Relaxed structures from a DFT study of the prismatic ⟨a⟩ edge dislocation in Hf (P63/mmc)

They can include metastable forms and reference structures, such as a clean host or a free molecule. Learned potentials proposed many of the starting structures, and made any amorphous part.

A clean dipole's atoms and cell (Hf324), relaxed in PBEsol:
324
Lattice="42.6905 0 0 1.5129 32.8993 0 0 0 5.0045" pbc="T T T"
Hf 27.115 1.536 0.001
Hf 30.376 1.483 0.001
Hf 33.64 1.503 0.001
Hf 23.86 1.626 0.001
Hf 36.896 1.566 0.002
Hf 40.167 1.666 0.001
Hf 0.781 1.816 0.001
Hf 20.586 1.754 0.001
Hf 17.277 1.925 0.001
Hf 4.1 1.978 0.001
Hf 7.381 2.047 0.001
Hf 10.694 2.04 0.001
Hf 14 2.025 0.002
Hf 28.762 4.211 0.001
Hf 31.996 4.192 0.002
Hf 35.234 4.231 0.002
Hf 25.523 4.284 0.001
Hf 38.48 4.307 0.002
Hf 22.274 4.388 0.001
Hf 41.746 4.42 0.001
Hf 18.999 4.528 0.001
Hf 2.353 4.572 0.001
Hf 5.709 4.749 0.001
Hf 9.029 4.747 0.002
Hf 12.348 4.743 0.002
Hf 15.664 4.717 0.002
Hf 30.387 6.916 0.001
Hf 33.587 6.921 0.002
Hf 27.187 6.962 0.001
Hf 36.795 6.976 0.002
Hf 23.979 7.054 0.001
Hf 40.015 7.071 0.002
Hf 0.576 7.197 0.002
Hf 20.746 7.173 0.001
Hf 3.906 7.347 0.002
Hf 17.448 7.32 0.001
Hf 10.679 7.548 0.005
Hf 13.98 7.54 0.006
Hf 7.392 7.565 0.005
Hf 31.977 9.644 0.002
Hf 25.703 9.747 0.001
Hf 28.834 9.669 0.001
Hf 35.122 9.673 0.002
Hf 38.259 9.754 0.002
Hf 22.591 9.861 0.001
Hf 41.373 9.874 0.002
Hf 1.763 10.026 0.001
Hf 19.508 10.002 0.001
Hf 16.497 10.214 0
Hf 4.761 10.259 0
Hf 10.623 10.532 0.005
Hf 13.536 10.5 -0.001
Hf 30.417 12.399 0.001
Hf 33.52 12.398 0.001
Hf 27.325 12.469 0.001
Hf 36.615 12.468 0.001
Hf 24.247 12.581 0.001
Hf 39.697 12.584 0.001
Hf 21.193 12.731 0.001
Hf 42.751 12.742 0.001
Hf 3.088 12.946 0.001
Hf 18.165 12.92 0
Hf 15.15 13.132 0.001
Hf 6.103 13.156 0.001
Hf 9.128 13.268 0.002
Hf 12.126 13.259 0.002
Hf 31.959 15.143 0.001
Hf 28.897 15.199 0.001
Hf 35.024 15.192 0.001
Hf 25.838 15.311 0.001
Hf 38.085 15.304 0.001
Hf 22.799 15.464 0.001
Hf 41.127 15.463 0.001
Hf 19.77 15.642 0.001
Hf 1.467 15.65 0.001
Hf 4.506 15.819 0.001
Hf 16.735 15.807 0.001
Hf 7.56 15.944 0.001
Hf 13.685 15.934 0.001
Hf 10.624 16.003 0.001
Hf 30.452 17.929 0.002
Hf 33.455 17.922 0.002
Hf 27.416 18.028 0.001
Hf 36.491 18.013 0.001
Hf 24.386 18.195 0.001
Hf 39.522 18.18 0.001
Hf 21.356 18.369 0.001
Hf 42.553 18.363 0.001
Hf 2.913 18.519 0.001
Hf 18.309 18.519 0.001
Hf 5.983 18.635 0.001
Hf 15.244 18.633 0.001
Hf 9.069 18.71 0.001
Hf 12.163 18.709 0.001
Hf 28.99 20.721 0.001
Hf 31.95 20.75 0.004
Hf 25.991 20.888 0.001
Hf 37.903 20.864 0.001
Hf 22.965 21.078 0.002
Hf 40.926 21.059 0
Hf 1.297 21.212 0
Hf 19.905 21.224 0.002
Hf 4.384 21.333 0
Hf 16.823 21.34 0.001
Hf 7.489 21.414 0.001
Hf 10.607 21.445 0.001
Hf 13.723 21.419 0.001
Hf 27.611 23.53 0.004
Hf 36.279 23.511 0.003
Hf 39.237 23.731 0.001
Hf 24.639 23.761 0.001
Hf 21.557 23.906 0.002
Hf 42.317 23.881 0
Hf 2.733 24.008 0
Hf 18.454 24.026 0.002
Hf 5.869 24.103 0
Hf 15.322 24.117 0.001
Hf 9.021 24.155 0.001
Hf 12.175 24.161 0.001
Hf 26.804 26.4 0.003
Hf 36.97 26.383 0.001
Hf 30.22 26.467 0.004
Hf 33.565 26.469 0.002
Hf 40.355 26.523 0.001
Hf 23.468 26.557 0.002
Hf 20.22 26.688 0.002
Hf 43.623 26.656 0.001
Hf 4.163 26.764 0
Hf 7.378 26.838 0.001
Hf 17.004 26.789 0.002
Hf 10.588 26.873 0.001
Hf 13.795 26.856 0.001
Hf 28.557 29.039 0.002
Hf 31.89 29.049 0
Hf 35.231 29.023 0.001
Hf 25.284 29.123 0.002
Hf 38.513 29.071 0.001
Hf 41.835 29.239 0.001
Hf 21.973 29.297 0.002
Hf 2.44 29.388 0.001
Hf 18.702 29.433 0.001
Hf 5.703 29.493 0.001
Hf 15.453 29.522 0.001
Hf 8.95 29.554 0.001
Hf 12.202 29.568 0.001
Hf 30.234 31.709 0.002
Hf 33.544 31.695 0.001
Hf 36.822 31.734 0.001
Hf 26.964 31.775 0.002
Hf 40.094 31.82 0.001
Hf 23.693 31.886 0.002
Hf 43.405 31.974 0.001
Hf 4.021 32.124 0.001
Hf 20.388 32.055 0.001
Hf 7.29 32.219 0.001
Hf 13.85 32.241 0.001
Hf 17.116 32.176 0.001
Hf 10.56 32.255 0.001
Hf 32.016 0.649 2.504
Hf 25.459 0.726 2.504
Hf 28.725 0.662 2.504
Hf 35.285 0.685 2.504
Hf 22.187 0.848 2.503
Hf 38.555 0.78 2.503
Hf 41.861 0.931 2.503
Hf 18.883 1.016 2.503
Hf 2.482 1.085 2.503
Hf 15.612 1.128 2.504
Hf 5.753 1.171 2.503
Hf 9.032 1.209 2.503
Hf 12.342 1.194 2.503
Hf 30.373 3.335 2.504
Hf 27.122 3.381 2.503
Hf 33.625 3.35 2.504
Hf 36.872 3.411 2.504
Hf 23.873 3.47 2.503
Hf 40.135 3.517 2.504
Hf 20.603 3.606 2.503
Hf 0.741 3.666 2.503
Hf 4.063 3.834 2.503
Hf 17.292 3.779 2.504
Hf 7.346 3.881 2.503
Hf 10.687 3.854 2.503
Hf 14.019 3.864 2.503
Hf 28.78 6.047 2.503
Hf 31.987 6.031 2.504
Hf 25.571 6.114 2.503
Hf 35.197 6.066 2.504
Hf 38.412 6.14 2.504
Hf 22.355 6.215 2.503
Hf 41.642 6.249 2.504
Hf 19.107 6.345 2.503
Hf 2.22 6.382 2.504
Hf 9.013 6.435 2.504
Hf 12.358 6.437 2.506
Hf 5.606 6.522 2.504
Hf 15.772 6.502 2.504
Hf 30.399 8.742 2.504
Hf 33.553 8.749 2.504
Hf 27.252 8.787 2.503
Hf 36.705 8.802 2.504
Hf 24.12 8.877 2.503
Hf 39.841 8.896 2.504
Hf 21.017 8.996 2.503
Hf 42.947 9.023 2.504
Hf 17.935 9.142 2.503
Hf 3.337 9.174 2.503
Hf 9.174 9.285 2.492
Hf 12.075 9.291 2.48
Hf 6.294 9.395 2.503
Hf 14.962 9.372 2.506
Hf 28.851 11.484 2.504
Hf 31.967 11.459 2.504
Hf 35.085 11.49 2.504
Hf 25.75 11.563 2.503
Hf 38.19 11.572 2.504
Hf 22.668 11.679 2.503
Hf 41.276 11.693 2.504
Hf 1.648 11.846 2.504
Hf 19.609 11.824 2.503
Hf 4.67 12.042 2.503
Hf 16.582 12.014 2.502
Hf 7.665 12.196 2.502
Hf 10.623 12.154 2.505
Hf 13.584 12.181 2.502
Hf 30.41 14.194 2.504
Hf 33.505 14.194 2.504
Hf 27.33 14.27 2.503
Hf 36.59 14.27 2.503
Hf 24.264 14.384 2.503
Hf 39.66 14.386 2.503
Hf 21.217 14.534 2.503
Hf 42.711 14.542 2.503
Hf 3.052 14.725 2.503
Hf 18.187 14.707 2.503
Hf 6.083 14.893 2.503
Hf 15.158 14.874 2.503
Hf 9.118 14.982 2.503
Hf 12.122 14.974 2.504
Hf 31.95 16.9 2.503
Hf 28.888 16.969 2.503
Hf 35.014 16.961 2.503
Hf 25.838 17.096 2.504
Hf 38.068 17.086 2.503
Hf 22.803 17.26 2.503
Hf 41.106 17.255 2.503
Hf 1.446 17.442 2.503
Hf 19.774 17.438 2.503
Hf 4.488 17.601 2.503
Hf 16.735 17.591 2.503
Hf 7.55 17.712 2.503
Hf 13.677 17.703 2.503
Hf 10.614 17.761 2.503
Hf 30.448 19.644 2.505
Hf 33.445 19.636 2.504
Hf 36.47 19.749 2.502
Hf 27.424 19.771 2.504
Hf 24.409 19.982 2.503
Hf 39.486 19.959 2.503
Hf 21.38 20.171 2.504
Hf 42.513 20.163 2.503
Hf 2.877 20.321 2.503
Hf 18.327 20.321 2.504
Hf 5.958 20.437 2.503
Hf 15.249 20.434 2.503
Hf 9.054 20.506 2.503
Hf 12.157 20.504 2.503
Hf 29.037 22.402 2.502
Hf 31.95 22.371 2.509
Hf 34.855 22.375 2.499
Hf 37.812 22.647 2.503
Hf 26.076 22.687 2.503
Hf 23.066 22.9 2.504
Hf 40.811 22.879 2.503
Hf 1.201 23.031 2.502
Hf 19.983 23.041 2.504
Hf 4.315 23.151 2.502
Hf 7.452 23.231 2.503
Hf 13.74 23.234 2.503
Hf 16.871 23.156 2.504
Hf 10.597 23.26 2.503
Hf 35.186 25.34 2.505
Hf 28.598 25.363 2.509
Hf 31.898 25.356 2.507
Hf 25.128 25.582 2.505
Hf 38.67 25.559 2.502
Hf 21.829 25.73 2.504
Hf 41.999 25.707 2.502
Hf 2.56 25.834 2.503
Hf 18.596 25.849 2.504
Hf 5.78 25.928 2.503
Hf 15.387 25.941 2.504
Hf 8.988 25.983 2.503
Hf 12.188 25.988 2.503
Hf 26.913 28.185 2.504
Hf 30.229 28.161 2.505
Hf 33.548 28.156 2.503
Hf 36.868 28.156 2.503
Hf 40.223 28.332 2.503
Hf 23.577 28.374 2.504
Hf 20.301 28.514 2.504
Hf 43.519 28.484 2.503
Hf 4.095 28.597 2.503
Hf 17.052 28.619 2.504
Hf 7.341 28.673 2.503
Hf 10.579 28.712 2.503
Hf 13.813 28.693 2.503
Hf 28.576 30.878 2.504
Hf 31.883 30.864 2.504
Hf 35.195 30.857 2.503
Hf 38.476 30.927 2.503
Hf 25.299 30.977 2.504
Hf 21.99 31.148 2.504
Hf 41.795 31.088 2.503
Hf 2.409 31.238 2.503
Hf 5.68 31.339 2.503
Hf 18.716 31.277 2.504
Hf 8.936 31.401 2.503
Hf 12.199 31.421 2.503
Hf 15.46 31.367 2.503
Hf 7.717 10.53 5.004
Hf 34.908 20.709 5.003
Hf 30.498 23.614 4.98
Hf 33.399 23.618 4.995

A clean dipole's atoms and cell (Hf324), relaxed in PBEsol:
324
Lattice="42.6919 0 0 1.4928 32.8983 0 0 0 5.0045" pbc="T T T"
Hf 28.852 1.51 0.001
Hf 32.114 1.482 0.001
Hf 35.379 1.527 0.001
Hf 25.603 1.58 0.001
Hf 38.645 1.608 0.001
Hf 22.345 1.686 0.001
Hf 41.936 1.732 0.001
Hf 19.06 1.832 0
Hf 2.575 1.909 0
Hf 5.863 2.016 0
Hf 9.173 2.036 0
Hf 12.483 2.046 0
Hf 15.759 1.984 0
Hf 30.492 4.197 0.001
Hf 33.727 4.201 0.001
Hf 24.022 4.337 0
Hf 27.258 4.25 0
Hf 36.973 4.259 0.001
Hf 40.234 4.353 0.001
Hf 0.833 4.491 0.001
Hf 20.768 4.455 0
Hf 17.486 4.6 0
Hf 4.184 4.692 0
Hf 10.829 4.746 0
Hf 14.145 4.757 0
Hf 28.903 6.94 0
Hf 32.1 6.912 0.001
Hf 35.305 6.936 0.001
Hf 25.703 7.014 0
Hf 38.524 7.009 0.001
Hf 22.492 7.117 0
Hf 41.766 7.121 0.001
Hf 19.247 7.243 0
Hf 2.381 7.275 0.001
Hf 15.923 7.377 0
Hf 33.659 9.648 0.001
Hf 27.378 9.715 0
Hf 30.514 9.655 0.001
Hf 36.802 9.697 0.001
Hf 24.252 9.812 0
Hf 39.926 9.797 0.001
Hf 21.149 9.935 0
Hf 43.021 9.936 0.001
Hf 18.08 10.082 0
Hf 3.348 10.16 0.002
Hf 15.085 10.295 0.001
Hf 6.31 10.469 0.004
Hf 12.13 10.537 0.005
Hf 28.979 12.44 0.001
Hf 32.076 12.392 0.001
Hf 35.177 12.415 0.001
Hf 25.892 12.534 0
Hf 38.265 12.507 0.001
Hf 41.329 12.648 0.001
Hf 22.82 12.662 0
Hf 1.668 12.849 0.002
Hf 19.771 12.813 0
Hf 16.743 12.996 0.001
Hf 4.681 13.087 0.002
Hf 13.726 13.18 0.001
Hf 10.704 13.268 0
Hf 33.606 15.149 0.001
Hf 30.541 15.175 0.001
Hf 36.666 15.227 0.001
Hf 27.477 15.265 0.001
Hf 24.427 15.398 0.001
Hf 39.717 15.364 0.001
Hf 21.386 15.55 0.001
Hf 42.745 15.555 0.001
Hf 18.35 15.709 0.001
Hf 3.082 15.751 0.001
Hf 6.129 15.902 0.001
Hf 15.309 15.854 0.001
Hf 9.19 15.993 0.001
Hf 12.254 15.958 0.001
Hf 32.087 17.918 0.001
Hf 35.091 17.946 0.001
Hf 29.052 17.985 0.001
Hf 26.018 18.128 0.001
Hf 38.124 18.07 0
Hf 22.985 18.287 0.001
Hf 41.151 18.264 0.001
Hf 19.94 18.433 0.001
Hf 1.492 18.453 0.001
Hf 4.552 18.59 0.001
Hf 16.883 18.564 0.001
Hf 7.63 18.688 0
Hf 10.724 18.713 0
Hf 13.81 18.66 0.001
Hf 30.616 20.699 0
Hf 36.535 20.748 0
Hf 27.622 20.827 0.001
Hf 33.574 20.753 0.002
Hf 39.534 20.938 0
Hf 24.602 21 0.001
Hf 21.549 21.146 0.001
Hf 42.568 21.141 0
Hf 2.948 21.284 0
Hf 18.475 21.272 0.001
Hf 6.044 21.385 0
Hf 9.159 21.436 0
Hf 12.276 21.43 0
Hf 15.383 21.371 0.001
Hf 29.23 23.498 0
Hf 37.902 23.561 0.002
Hf 26.277 23.692 0
Hf 23.211 23.832 0.001
Hf 40.884 23.804 0
Hf 1.288 23.952 0
Hf 20.119 23.96 0.001
Hf 4.407 24.065 0
Hf 7.553 24.136 0
Hf 13.858 24.135 0
Hf 16.997 24.064 0.001
Hf 10.708 24.161 0
Hf 28.557 26.375 0.001
Hf 38.727 26.42 0.001
Hf 25.179 26.496 0.001
Hf 31.953 26.467 0.001
Hf 35.298 26.472 0.002
Hf 21.923 26.622 0.001
Hf 42.072 26.586 0
Hf 2.642 26.717 0
Hf 18.704 26.733 0.001
Hf 5.871 26.807 0
Hf 15.5 26.818 0.001
Hf 9.088 26.861 0
Hf 12.296 26.865 0
Hf 30.28 29.022 0
Hf 36.954 29.042 0.001
Hf 27.002 29.064 0.001
Hf 33.618 29.05 0
Hf 40.239 29.133 0.001
Hf 23.7 29.223 0.001
Hf 43.573 29.312 0.001
Hf 4.167 29.444 0
Hf 20.421 29.368 0.001
Hf 7.426 29.526 0
Hf 13.931 29.544 0
Hf 17.171 29.478 0.001
Hf 10.681 29.565 0
Hf 28.682 31.736 0.001
Hf 31.957 31.696 0.001
Hf 35.268 31.707 0.001
Hf 25.421 31.823 0.001
Hf 38.545 31.771 0.001
Hf 41.832 31.881 0.001
Hf 22.131 31.973 0.001
Hf 2.469 32.052 0
Hf 18.844 32.119 0.001
Hf 5.755 32.174 0
Hf 9.027 32.237 0
Hf 12.318 32.25 0
Hf 15.584 32.214 0
Hf 27.206 0.687 2.503
Hf 30.472 0.65 2.503
Hf 33.763 0.663 2.503
Hf 37.035 0.726 2.503
Hf 23.946 0.781 2.503
Hf 40.321 0.847 2.503
Hf 20.659 0.927 2.503
Hf 0.958 1.019 2.502
Hf 4.245 1.129 2.502
Hf 17.369 1.077 2.502
Hf 7.522 1.193 2.502
Hf 10.833 1.204 2.502
Hf 14.108 1.164 2.502
Hf 32.11 3.335 2.503
Hf 25.619 3.423 2.503
Hf 28.86 3.356 2.503
Hf 35.364 3.374 2.503
Hf 22.369 3.532 2.502
Hf 38.623 3.456 2.503
Hf 41.909 3.588 2.503
Hf 19.09 3.678 2.502
Hf 2.551 3.766 2.502
Hf 15.788 3.836 2.502
Hf 5.836 3.858 2.502
Hf 9.172 3.85 2.504
Hf 12.51 3.878 2.503
Hf 30.494 6.035 2.503
Hf 33.703 6.039 2.503
Hf 27.29 6.082 2.502
Hf 36.92 6.093 2.503
Hf 24.086 6.167 2.502
Hf 40.148 6.183 2.503
Hf 0.718 6.314 2.503
Hf 20.867 6.278 2.502
Hf 7.492 6.429 2.499
Hf 10.838 6.433 2.501
Hf 17.611 6.404 2.502
Hf 4.062 6.48 2.502
Hf 14.232 6.524 2.501
Hf 32.083 8.739 2.503
Hf 25.793 8.836 2.503
Hf 28.932 8.765 2.503
Hf 35.237 8.764 2.503
Hf 38.383 8.835 2.503
Hf 22.672 8.94 2.502
Hf 41.502 8.947 2.503
Hf 1.906 9.096 2.504
Hf 19.58 9.068 2.502
Hf 16.513 9.209 2.503
Hf 4.889 9.338 2.5
Hf 7.78 9.281 2.54
Hf 10.68 9.285 2.527
Hf 13.56 9.402 2.499
Hf 27.407 11.53 2.503
Hf 30.514 11.47 2.503
Hf 33.632 11.464 2.503
Hf 36.746 11.515 2.503
Hf 24.315 11.628 2.502
Hf 39.842 11.616 2.503
Hf 21.242 11.754 2.502
Hf 42.915 11.759 2.503
Hf 18.188 11.9 2.502
Hf 3.256 11.961 2.504
Hf 9.216 12.147 2.499
Hf 15.169 12.073 2.503
Hf 6.256 12.152 2.505
Hf 12.175 12.201 2.505
Hf 28.98 14.24 2.503
Hf 32.067 14.187 2.503
Hf 35.16 14.212 2.503
Hf 25.908 14.336 2.503
Hf 38.239 14.31 2.503
Hf 41.298 14.447 2.503
Hf 22.85 14.467 2.502
Hf 1.64 14.636 2.503
Hf 19.806 14.613 2.503
Hf 4.666 14.83 2.503
Hf 16.772 14.772 2.503
Hf 13.739 14.915 2.503
Hf 7.7 14.954 2.502
Hf 10.704 14.982 2.503
Hf 30.537 16.942 2.503
Hf 33.601 16.907 2.503
Hf 27.482 17.046 2.503
Hf 36.662 16.998 2.503
Hf 39.709 17.149 2.503
Hf 24.44 17.191 2.503
Hf 42.737 17.345 2.503
Hf 21.404 17.351 2.503
Hf 3.073 17.536 2.503
Hf 18.364 17.502 2.503
Hf 15.314 17.635 2.503
Hf 6.125 17.673 2.503
Hf 12.249 17.725 2.503
Hf 9.185 17.751 2.503
Hf 32.087 19.632 2.503
Hf 29.064 19.72 2.503
Hf 35.086 19.66 2.503
Hf 38.11 19.813 2.502
Hf 26.048 19.905 2.503
Hf 23.02 20.088 2.503
Hf 41.122 20.051 2.502
Hf 19.971 20.238 2.503
Hf 1.462 20.252 2.502
Hf 4.525 20.393 2.502
Hf 16.899 20.366 2.503
Hf 7.613 20.485 2.502
Hf 10.714 20.508 2.503
Hf 13.812 20.46 2.503
Hf 30.66 22.362 2.501
Hf 33.565 22.375 2.505
Hf 36.48 22.431 2.502
Hf 27.705 22.605 2.502
Hf 39.443 22.74 2.502
Hf 24.711 22.819 2.503
Hf 21.641 22.965 2.503
Hf 42.461 22.964 2.502
Hf 2.865 23.103 2.502
Hf 18.538 23.088 2.503
Hf 5.988 23.203 2.502
Hf 12.276 23.245 2.503
Hf 15.413 23.186 2.503
Hf 9.131 23.252 2.502
Hf 30.335 25.328 2.505
Hf 33.622 25.359 2.504
Hf 36.931 25.389 2.505
Hf 26.867 25.523 2.504
Hf 40.409 25.625 2.502
Hf 23.543 25.658 2.503
Hf 20.298 25.783 2.503
Hf 43.716 25.779 2.502
Hf 4.267 25.891 2.502
Hf 17.087 25.887 2.503
Hf 7.485 25.964 2.502
Hf 10.69 25.988 2.503
Hf 13.888 25.96 2.503
Hf 28.646 28.143 2.503
Hf 31.961 28.154 2.503
Hf 35.281 28.168 2.503
Hf 38.606 28.207 2.503
Hf 25.304 28.301 2.503
Hf 22.022 28.446 2.503
Hf 41.957 28.409 2.502
Hf 2.556 28.547 2.502
Hf 5.817 28.641 2.502
Hf 15.532 28.65 2.503
Hf 18.768 28.563 2.503
Hf 9.063 28.699 2.502
Hf 12.299 28.703 2.503
Hf 27.031 30.916 2.503
Hf 30.307 30.854 2.503
Hf 33.617 30.865 2.503
Hf 36.927 30.884 2.503
Hf 40.215 30.99 2.503
Hf 23.73 31.068 2.503
Hf 20.446 31.214 2.503
Hf 43.546 31.168 2.502
Hf 4.146 31.292 2.502
Hf 17.187 31.32 2.503
Hf 7.411 31.373 2.502
Hf 10.676 31.418 2.502
Hf 13.938 31.39 2.502
Hf 7.509 4.732 5.003
Hf 5.858 7.51 4.997
Hf 9.168 7.541 5
Hf 12.456 7.572 4.999
Hf 9.226 10.526 4.998
Hf 7.705 13.24 5.004
Hf 32.11 23.616 5.001
Hf 35.011 23.62 4.99
